Relaxed structures: Fm-3m CaS(100) on P4/nmm SrTiN2(001)

1 cell of CaS(100) on 1 of SrTiN2(001), with [01-1] along [100]; the film is strained by −3.5% and −3.5% in the plane and +1.3% along its normal. The learned potential PET-MAD placed the film on the substrate, for up to three pairs of terminations. DFT then relaxed up to 6 Å on each side of the interface, with the rest of the substrate held and the rest of the film rigid, and the same atoms of each slab alone.

The interface (7 Ca, 12 N, 7 S, 6 Sr and 6 Ti atoms), relaxed in r2SCAN+rVV10:
38
Lattice="3.877 0 0 0 3.877 0 0 0 53.76" pbc="T T F"
Sr 0.007 1.942 6.59
N 1.942 0 6.747
Ti 1.94 0.003 8.563
N 3.875 0.002 9.223
N 1.935 1.941 9.225
Ti 0 1.94 9.881
N 0 1.939 11.709
Sr 1.939 0 11.815
Sr 0 1.939 14.305
N 1.939 0 14.412
Ti 1.939 0 16.24
N 0 0 16.906
N 1.939 1.939 16.906
Ti 0 1.939 17.573
N 0 1.939 19.401
Sr 1.939 0 19.507
Sr 0 1.939 21.997
N 1.939 0 22.104
Ti 1.939 3.876 23.925
N 1.94 1.937 24.6
N 0.001 3.874 24.6
Ti 0.002 1.935 25.269
N 0.002 1.934 27.092
Sr 1.941 3.872 27.103
Ca 0.003 1.93 29.776
S 1.942 3.868 29.946
S 0.003 1.927 32.738
Ca 1.942 3.865 32.771
Ca 0.004 1.926 35.625
S 1.942 3.865 35.625
S 0.004 1.926 38.504
Ca 1.942 3.865 38.504
Ca 0.004 1.926 41.383
S 1.942 3.865 41.383
S 0.007 1.927 44.237
Ca 1.946 3.865 44.27
Ca 0.007 1.925 47.069
S 1.946 3.864 47.155

The strained slab of Fm-3m CaS(100) alone (7 Ca and 7 S atoms), relaxed in r2SCAN+rVV10:
14
Lattice="3.877 0 0 0 3.877 0 0 0 30.72" pbc="T T F"
S 1.945 3.856 6.705
Ca 0.007 1.917 6.803
S 0.006 1.918 9.617
Ca 1.944 3.856 9.595
Ca 0.005 1.919 12.478
S 1.944 3.858 12.478
S 0.005 1.919 15.357
Ca 1.944 3.858 15.357
Ca 0.005 1.919 18.236
S 1.944 3.858 18.236
S 0.008 1.92 21.089
Ca 1.947 3.858 21.122
Ca 0.009 1.918 23.921
S 1.947 3.857 24.007
